Relaxed surfaces of PdGe (Pnma)

Miller indices refer to the conventional cell with roughly a = 5.8 Å, b = 3.5 Å, c = 6.3 Å. A slab's termination, or an adsorbate's site, needn't be the most stable one. Unless it was free, the lattice is the bulk crystal's, which may come from another functional.

A (011) slab (12 Ge and 12 Pd atoms), relaxed in RPBE:
24
Lattice="5.9114 0 0 0 7.3459 0 0 0 22.5874" pbc="T T F"
Ge 4.002 0.752 7.265
Ge 4.865 4.425 7.265
Pd 5.882 2.21 8.168
Pd 2.985 5.883 8.168
Pd 3.026 2.957 8.369
Pd 5.841 6.63 8.369
Ge 1.861 0.766 9.063
Ge 1.095 4.439 9.063
Ge 4.772 2.812 10.343
Ge 4.095 6.485 10.343
Pd 0.027 0.65 11.154
Pd 2.928 4.323 11.154
Pd 2.983 1.271 11.433
Pd 5.884 4.944 11.433
Ge 1.139 2.781 12.245
Ge 1.817 6.454 12.245
Ge 4.816 1.154 13.524
Ge 4.051 4.827 13.524
Pd 2.885 2.637 14.219
Pd 0.071 6.31 14.219
Pd 0.029 3.384 14.419
Pd 2.927 7.057 14.419
Ge 1.046 1.169 15.322
Ge 1.91 4.842 15.322

A (011) slab with H added as an adsorbate (24 Ge, 1 H and 24 Pd atoms), relaxed in RPBE with the first 24 atoms held:
49
Lattice="5.9114 7.3459 0 -5.9114 7.3459 0 0 0 22.5874" pbc="T T F"
Ge -1.046 4.425 6.015
Ge -1.91 8.098 6.015
Ge 4.002 8.098 6.015
Ge -1.046 11.771 6.015
Pd -0.029 2.21 6.918
Pd -2.927 5.883 6.918
Pd 2.985 5.883 6.918
Pd -0.029 9.556 6.918
Pd -0.071 6.63 7.119
Pd -2.885 10.303 7.119
Pd 3.026 10.303 7.119
Pd -0.071 13.976 7.119
Ge 1.095 4.439 7.813
Ge -4.051 8.112 7.813
Ge 1.861 8.112 7.813
Ge 1.095 11.785 7.813
Ge -1.139 2.812 9.093
Ge -1.817 6.485 9.093
Ge 4.095 6.485 9.093
Ge -1.139 10.158 9.093
Pd 0.027 0.65 9.904
Pd -2.983 4.323 9.904
Pd 2.928 4.323 9.904
Pd 0.027 7.996 9.904
Pd -0.034 4.934 10.198
Pd -2.943 8.621 10.169
Pd 2.991 8.621 10.164
Pd -0.029 12.297 10.182
Ge 1.138 2.781 11.005
Ge 1.822 6.449 10.979
Ge -4.092 6.46 10.996
Ge 1.143 10.146 10.965
Ge -1.874 4.814 12.281
Ge -1.102 8.486 12.275
Ge 4.791 8.506 12.28
Ge -1.883 12.174 12.269
Pd 0.066 6.298 12.949
Pd 0.054 13.659 12.943
Pd -3.021 9.974 12.974
Pd 2.852 9.992 12.985
Pd 0.022 10.733 13.131
Pd 0.024 3.379 13.176
Pd 2.917 7.033 13.175
Pd -2.987 7.051 13.176
Ge 1.04 8.495 14.022
Ge 1.899 4.84 14.079
Ge -4.872 8.511 14.058
Ge 1.889 12.192 14.066
H 0.633 8.53 15.536

A (011) slab with H added as an adsorbate (24 Ge, 1 H and 24 Pd atoms), relaxed in RPBE with the first 24 atoms held:
49
Lattice="5.9114 7.3459 0 -5.9114 7.3459 0 0 0 22.5874" pbc="T T F"
Ge -1.046 4.425 6.015
Ge -1.91 8.098 6.015
Ge 4.002 8.098 6.015
Ge -1.046 11.771 6.015
Pd -0.029 2.21 6.918
Pd -2.927 5.883 6.918
Pd 2.985 5.883 6.918
Pd -0.029 9.556 6.918
Pd -0.071 6.63 7.119
Pd -2.885 10.303 7.119
Pd 3.026 10.303 7.119
Pd -0.071 13.976 7.119
Ge 1.095 4.439 7.813
Ge -4.051 8.112 7.813
Ge 1.861 8.112 7.813
Ge 1.095 11.785 7.813
Ge -1.139 2.812 9.093
Ge -1.817 6.485 9.093
Ge 4.095 6.485 9.093
Ge -1.139 10.158 9.093
Pd 0.027 0.65 9.904
Pd -2.983 4.323 9.904
Pd 2.928 4.323 9.904
Pd 0.027 7.996 9.904
Pd -0.032 4.947 10.188
Pd -2.93 8.613 10.202
Pd 2.99 8.605 10.194
Pd -0.024 12.283 10.187
Ge 1.14 2.798 11.031
Ge -4.098 6.457 10.987
Ge 1.806 6.452 11.043
Ge 1.145 10.117 10.997
Ge -1.859 4.812 12.222
Ge -1.848 12.166 12.245
Ge -1.072 8.478 12.281
Ge 4.84 8.516 12.294
Pd 0.042 6.303 13.033
Pd -2.995 9.983 12.967
Pd 2.894 9.979 12.963
Pd 0.086 13.656 12.954
Pd 0.045 3.403 13.24
Pd -2.977 7.04 13.156
Pd 2.951 7.041 13.186
Pd 0.043 10.717 13.168
Ge -4.823 8.532 14.064
Ge 1.075 8.489 14.079
Ge 1.917 12.183 14.068
H 0.242 4.91 14.239
Ge 2.195 4.805 14.343

A (011) slab with CO added as an adsorbate (1 C, 24 Ge, 1 O and 24 Pd atoms), relaxed in RPBE with the first 24 atoms held:
50
Lattice="5.9114 7.3459 0 -5.9114 7.3459 0 0 0 22.5874" pbc="T T F"
Ge -1.046 4.425 6.015
Ge -1.91 8.098 6.015
Ge 4.002 8.098 6.015
Ge -1.046 11.771 6.015
Pd -0.029 2.21 6.918
Pd -2.927 5.883 6.918
Pd 2.985 5.883 6.918
Pd -0.029 9.556 6.918
Pd -0.071 6.63 7.119
Pd -2.885 10.303 7.119
Pd 3.026 10.303 7.119
Pd -0.071 13.976 7.119
Ge 1.095 4.439 7.813
Ge -4.051 8.112 7.813
Ge 1.861 8.112 7.813
Ge 1.095 11.785 7.813
Ge -1.139 2.812 9.093
Ge -1.817 6.485 9.093
Ge 4.095 6.485 9.093
Ge -1.139 10.158 9.093
Pd 0.027 0.65 9.904
Pd -2.983 4.323 9.904
Pd 2.928 4.323 9.904
Pd 0.027 7.996 9.904
Pd -0.028 4.935 10.165
Pd -2.93 8.614 10.165
Pd 2.981 8.608 10.183
Pd -0.007 12.303 10.205
Ge 1.122 2.773 10.975
Ge 1.806 6.45 10.988
Ge 1.132 10.135 10.969
Ge -4.069 6.477 11.129
Ge -1.165 8.458 12.235
Ge 4.771 8.477 12.227
Ge -1.928 4.822 12.282
Ge -1.902 12.167 12.27
Pd 0.048 6.284 12.912
Pd -3.095 9.961 12.93
Pd 2.845 9.96 12.948
Pd 0.044 13.633 13.012
Pd -0.023 3.384 13.133
Pd -0.064 10.68 13.116
Pd 2.903 7.038 13.174
Pd -3.002 7.031 13.501
Ge 1.003 8.491 14.032
Ge 0.847 1.185 14.111
Ge 1.865 4.816 14.054
Ge 1.775 12.054 14.113
C -2.384 7.234 15.376
O -2.065 7.325 16.478

A (011) slab with CO added as an adsorbate (1 C, 24 Ge, 1 O and 24 Pd atoms), relaxed in RPBE with the first 24 atoms held:
50
Lattice="5.9114 7.3459 0 -5.9114 7.3459 0 0 0 22.5874" pbc="T T F"
Ge -1.046 4.425 6.015
Ge -1.91 8.098 6.015
Ge 4.002 8.098 6.015
Ge -1.046 11.771 6.015
Pd -0.029 2.21 6.918
Pd -2.927 5.883 6.918
Pd 2.985 5.883 6.918
Pd -0.029 9.556 6.918
Pd -0.071 6.63 7.119
Pd -2.885 10.303 7.119
Pd 3.026 10.303 7.119
Pd -0.071 13.976 7.119
Ge 1.095 4.439 7.813
Ge -4.051 8.112 7.813
Ge 1.861 8.112 7.813
Ge 1.095 11.785 7.813
Ge -1.139 2.812 9.093
Ge -1.817 6.485 9.093
Ge 4.095 6.485 9.093
Ge -1.139 10.158 9.093
Pd 0.027 0.65 9.904
Pd -2.983 4.323 9.904
Pd 2.928 4.323 9.904
Pd 0.027 7.996 9.904
Pd -0.028 4.944 10.186
Pd -2.928 8.617 10.186
Pd 2.983 8.617 10.186
Pd -0.028 12.29 10.186
Ge 1.137 2.782 10.993
Ge -4.093 6.455 10.993
Ge 1.819 6.455 10.993
Ge 1.137 10.128 10.993
Ge -1.861 4.826 12.275
Ge -1.095 8.499 12.275
Ge 4.816 8.499 12.275
Ge -1.861 12.172 12.275
Pd 0.072 6.308 12.962
Pd -3.028 9.981 12.963
Pd 2.883 9.981 12.963
Pd 0.072 13.654 12.962
Pd 0.03 3.385 13.168
Pd -2.986 7.058 13.169
Pd 2.925 7.058 13.169
Pd 0.03 10.731 13.169
Ge 1.911 4.844 14.065
Ge -4.867 8.517 14.065
Ge 1.044 8.517 14.066
Ge 1.911 12.19 14.065
O 0.805 9.044 18.513
C 0.01 8.447 19.071
